Relaxed crystal structures

Ti2Te3 (R-3), relaxed in r2SCAN+rVV10:
{"group": "R-3", "cell": {"a": 6.793, "c": 18.864}, "sites": [["Ti", "3a", 0, 0, 0], ["Ti", "3b", 0, 0, 0.5], ["Ti", "6c", 0, 0, 0.1602], ["Te", "18f", 0.0033, 0.3446, 0.9202]]}

K12Zn6OTe11 (Cm), relaxed in r2SCAN+rVV10:
{"group": "Im", "cell": {"a": 7.114, "b": 20.421, "c": 13.776, "beta": 92.61}, "sites": [["O", "2a", 0.1785, 0, 0.0707], ["Te", "2a", 0.8023, 0, 0.8848], ["Te", "2a", 0.2802, 0, 0.5912], ["Te", "2a", 0.6428, 0, 0.3642], ["K", "2a", 0.1177, 0, 0.2666], ["K", "2a", 0.8015, 0, 0.6288], ["K", "2a", 0.3015, 0, 0.844], ["K", "2a", 0.5553, 0, 0.0965], ["Te", "4b", 0.8375, 0.1543, 0.1187], ["Te", "4b", 0.2143, 0.1614, 0.904], ["Te", "4b", 0.6937, 0.1632, 0.6075], ["Te", "4b", 0.2885, 0.1768, 0.3925], ["K", "4b", 0.8073, 0.168, 0.3664], ["K", "4b", 0.1952, 0.1672, 0.6451], ["K", "4b", 0.6964, 0.1604, 0.8605], ["K", "4b", 0.346, 0.1747, 0.1478], ["Zn", "4b", 0.0321, 0.07, 0.0112], ["Zn", "4b", 0.0045, 0.2441, 0.0061], ["Zn", "4b", -0.0265, 0.4176, -0.0148]]}

K10Cd5OTe9 (C2/m), relaxed in r2SCAN+rVV10:
{"group": "I2/m", "cell": {"a": 7.251, "b": 35.074, "c": 13.98, "beta": 92.98}, "sites": [["O", "4i", 0.2025, 0, 0.0666], ["Te", "4i", 0.3255, 0, 0.6413], ["K", "4i", 0.1502, 0, 0.2638], ["K", "4i", 0.5973, 0, 0.1051], ["Te", "8j", 0.8048, 0.0934, 0.1159], ["Te", "8j", 0.279, 0.0973, 0.3846], ["K", "8j", 0.8061, 0.0975, 0.3637], ["K", "8j", 0.325, 0.0972, 0.1404], ["Te", "8j", 0.2203, 0.197, 0.1141], ["Te", "8j", 0.2985, 0.2002, 0.6133], ["K", "8j", 0.1753, 0.1993, 0.358], ["K", "8j", 0.6965, 0.1977, 0.1401], ["Cd", "4g", 0, 0.0411, 0], ["Cd", "4g", 0, 0.1455, 0], ["Cd", "4g", 0, 0.2487, 0], ["Cd", "4g", 0, 0.3519, 0], ["Cd", "4g", 0, 0.4552, 0]]}

K16Zn8OTe15 (Pmn21), relaxed in r2SCAN+rVV10:
{"group": "Pmn2_1", "cell": {"a": 27.244, "b": 13.829, "c": 7.144}, "sites": [["O", "2a", 0, 0.8093, 0.1806], ["Te", "2a", 0, 0.624, 0.8165], ["Te", "2a", 0, 0.3356, 0.271], ["Te", "2a", 0, 0.1049, 0.6414], ["K", "2a", 0, 0.0064, 0.1113], ["K", "2a", 0, 0.3663, 0.7917], ["K", "2a", 0, 0.5839, 0.318], ["K", "2a", 0, 0.8359, 0.5575], ["Te", "4b", 0.1137, 0.8603, 0.8327], ["Te", "4b", 0.1214, 0.645, 0.2235], ["Te", "4b", 0.1223, 0.349, 0.6795], ["Te", "4b", 0.1313, 0.1338, 0.286], ["K", "4b", 0.1252, 0.1079, 0.8076], ["K", "4b", 0.1252, 0.3879, 0.1771], ["K", "4b", 0.1219, 0.6033, 0.7086], ["K", "4b", 0.1265, 0.889, 0.3397], ["Te", "4b", 0.2476, 0.8589, 0.2], ["Te", "4b", 0.2453, 0.6436, 0.809], ["K", "4b", 0.2495, 0.61, 0.3183], ["K", "4b", 0.2439, 0.8919, 0.6894], ["Zn", "4b", 0.0521, 0.7504, 0.0363], ["Zn", "4b", 0.1819, 0.7515, 0.0109], ["Zn", "4b", 0.3105, 0.753, -0.0049], ["Zn", "4b", 0.4384, 0.7727, 0.9662]]}

K16Cd8OTe15 (Pmn21), relaxed in r2SCAN+rVV10:
{"group": "Pmn2_1", "cell": {"a": 28.367, "b": 14.049, "c": 7.301}, "sites": [["O", "2a", 0, 0.8268, 0.1985], ["Te", "2a", 0, 0.632, 0.8053], ["Te", "2a", 0, 0.3557, 0.2694], ["Te", "2a", 0, 0.1056, 0.6668], ["K", "2a", 0, 0.0174, 0.1372], ["K", "2a", 0, 0.3791, 0.7973], ["K", "2a", 0, 0.5989, 0.318], ["K", "2a", 0, 0.8486, 0.5601], ["Te", "4b", 0.1177, 0.8698, 0.814], ["Te", "4b", 0.122, 0.6443, 0.2321], ["Te", "4b", 0.1213, 0.3587, 0.6953], ["Te", "4b", 0.1289, 0.132, 0.2743], ["K", "4b", 0.124, 0.1128, 0.8083], ["K", "4b", 0.1241, 0.3933, 0.1796], ["K", "4b", 0.1208, 0.608, 0.707], ["K", "4b", 0.1308, 0.8913, 0.3388], ["Te", "4b", 0.2502, 0.8637, 0.2112], ["Te", "4b", 0.2463, 0.6367, 0.7939], ["K", "4b", 0.2495, 0.6106, 0.3176], ["K", "4b", 0.2477, 0.8913, 0.6878], ["Cd", "4b", 0.055, 0.7614, 0.0333], ["Cd", "4b", 0.184, 0.7528, 0.0057], ["Cd", "4b", 0.3122, 0.7492, 0.9942], ["Cd", "4b", 0.4398, 0.7659, 0.9715]]}

Cs16Cd8OTe15 (Pmn21), relaxed in r2SCAN+rVV10:
{"group": "Pmn2_1", "cell": {"a": 29.23, "b": 15.113, "c": 7.828}, "sites": [["O", "2a", 0, 0.7988, 0.192], ["Te", "2a", 0, 0.611, 0.8407], ["Te", "2a", 0, 0.3166, 0.2664], ["Te", "2a", 0, 0.0919, 0.6245], ["Cs", "2a", 0, -0.0105, 0.0983], ["Cs", "2a", 0, 0.3531, 0.7928], ["Cs", "2a", 0, 0.5652, 0.3363], ["Cs", "2a", 0, 0.8203, 0.5634], ["Te", "4b", 0.111, 0.8475, 0.8394], ["Te", "4b", 0.1231, 0.6376, 0.2234], ["Te", "4b", 0.1208, 0.335, 0.6638], ["Te", "4b", 0.1358, 0.1265, 0.2879], ["Cs", "4b", 0.1269, 0.096, 0.812], ["Cs", "4b", 0.125, 0.3799, 0.1644], ["Cs", "4b", 0.1229, 0.5898, 0.7053], ["Cs", "4b", 0.1204, 0.884, 0.3462], ["Te", "4b", 0.2441, 0.856, 0.1958], ["Te", "4b", 0.2457, 0.6472, 0.813], ["Cs", "4b", 0.2521, 0.6078, 0.3241], ["Cs", "4b", 0.2384, 0.8959, 0.6806], ["Cd", "4b", 0.0536, 0.7357, 0.0422], ["Cd", "4b", 0.1809, 0.7464, 0.0128], ["Cd", "4b", 0.3087, 0.759, 0.9929], ["Cd", "4b", 0.4377, 0.7885, 0.9561]]}

K16Cd8OTe15 (P-1), relaxed in r2SCAN+rVV10:
{"group": "P-1", "cell": {"a": 7.314, "b": 28.286, "c": 14.054, "alpha": 90.1, "beta": 91.82, "gamma": 90.1}, "sites": [["O", "2i", 0.9541, 0.8142, 0.8273], ["Te", "2i", 0.5511, 0.8137, 0.6328], ["K", "2i", 0.0647, 0.8138, 0.6017], ["K", "2i", 0.315, 0.8131, 0.8497], ["Te", "2i", 0.5741, 0.9319, 0.8699], ["Te", "2i", 0.9813, 0.9356, 0.6442], ["K", "2i", 0.457, 0.936, 0.6082], ["K", "2i", 0.1019, 0.9416, 0.8917], ["Te", "2i", 0.5734, 0.6956, 0.8707], ["Te", "2i", 0.981, 0.6918, 0.6461], ["K", "2i", 0.4547, 0.6926, 0.6081], ["K", "2i", 0.0994, 0.6829, 0.8933], ["Te", "2i", 0.9766, 0.1867, 0.6422], ["Te", "2i", 0.586, 0.1866, 0.8912], ["K", "2i", 0.1126, 0.1859, 0.9831], ["K", "2i", 0.4486, 0.1858, 0.6189], ["Te", "2i", 0.5566, 0.063, 0.643], ["Te", "2i", 0.9864, 0.0608, 0.8715], ["K", "2i", 0.4546, 0.0633, 0.8876], ["K", "2i", 0.0714, 0.0619, 0.6087], ["Te", "2i", 0.5508, 0.308, 0.6407], ["Te", "2i", 0.9819, 0.3148, 0.8694], ["K", "2i", 0.4474, 0.3103, 0.8855], ["K", "2i", 0.0668, 0.3105, 0.6068], ["Te", "2i", 0.5503, 0.438, 0.8619], ["Te", "2i", 0.9597, 0.4378, 0.6346], ["K", "2i", 0.0784, 0.4388, 0.891], ["K", "2i", 0.4342, 0.4361, 0.6085], ["Te", "2i", 0.9724, 0.5634, 0.8653], ["Te", "2i", 0.5439, 0.5665, 0.6378], ["K", "2i", 0.4508, 0.5635, 0.8912], ["K", "2i", 0.0691, 0.5652, 0.6119], ["Cd", "2i", 0.7853, 0.8691, 0.7612], ["Cd", "2i", 0.7859, 0.7587, 0.7623], ["Cd", "2i", 0.7671, 0.9982, 0.7552], ["Cd", "2i", 0.7816, 0.1269, 0.7639], ["Cd", "2i", 0.7802, 0.2466, 0.7644], ["Cd", "2i", 0.76, 0.3741, 0.7504], ["Cd", "2i", 0.7562, 0.501, 0.7482], ["Cd", "2i", 0.7603, 0.6294, 0.7539]]}

K16Cd8OTe15 (Pmc21), relaxed in r2SCAN+rVV10:
{"group": "Pmc2_1", "cell": {"a": 28.337, "b": 14.048, "c": 7.406}, "sites": [["O", "2a", 0, 0.8649, 0.098], ["Te", "2a", 0, 0.6424, 0.7828], ["K", "2a", 0, 0.6051, 0.3092], ["K", "2a", 0, 1.0313, 0.2817], ["Te", "4c", 0.1236, 0.8745, 0.798], ["Te", "4c", 0.1187, 0.6465, 0.2106], ["K", "4c", 0.1201, 0.6096, 0.6929], ["K", "4c", 0.1283, 0.8848, 0.3341], ["Te", "4c", 0.2494, 0.8625, 0.214], ["Te", "4c", 0.2466, 0.637, 0.7928], ["K", "4c", 0.2462, 0.6104, 0.3198], ["K", "4c", 0.2493, 0.8917, 0.6863], ["Te", "4c", 0.374, 0.8632, 0.7915], ["Te", "4c", 0.3741, 0.635, 0.2101], ["K", "4c", 0.3737, 0.6106, 0.681], ["K", "4c", 0.3744, 0.8897, 0.3192], ["Te", "2b", 0.5, 0.8633, 0.2108], ["Te", "2b", 0.5, 0.6363, 0.79], ["K", "2b", 0.5, 0.6096, 0.3192], ["K", "2b", 0.5, 0.8899, 0.6829], ["Cd", "4c", 0.0553, 0.771, 0.0014], ["Cd", "4c", 0.1843, 0.753, 0.001], ["Cd", "4c", 0.3111, 0.7484, 0.0013], ["Cd", "4c", 0.437, 0.7493, 0.0009]]}
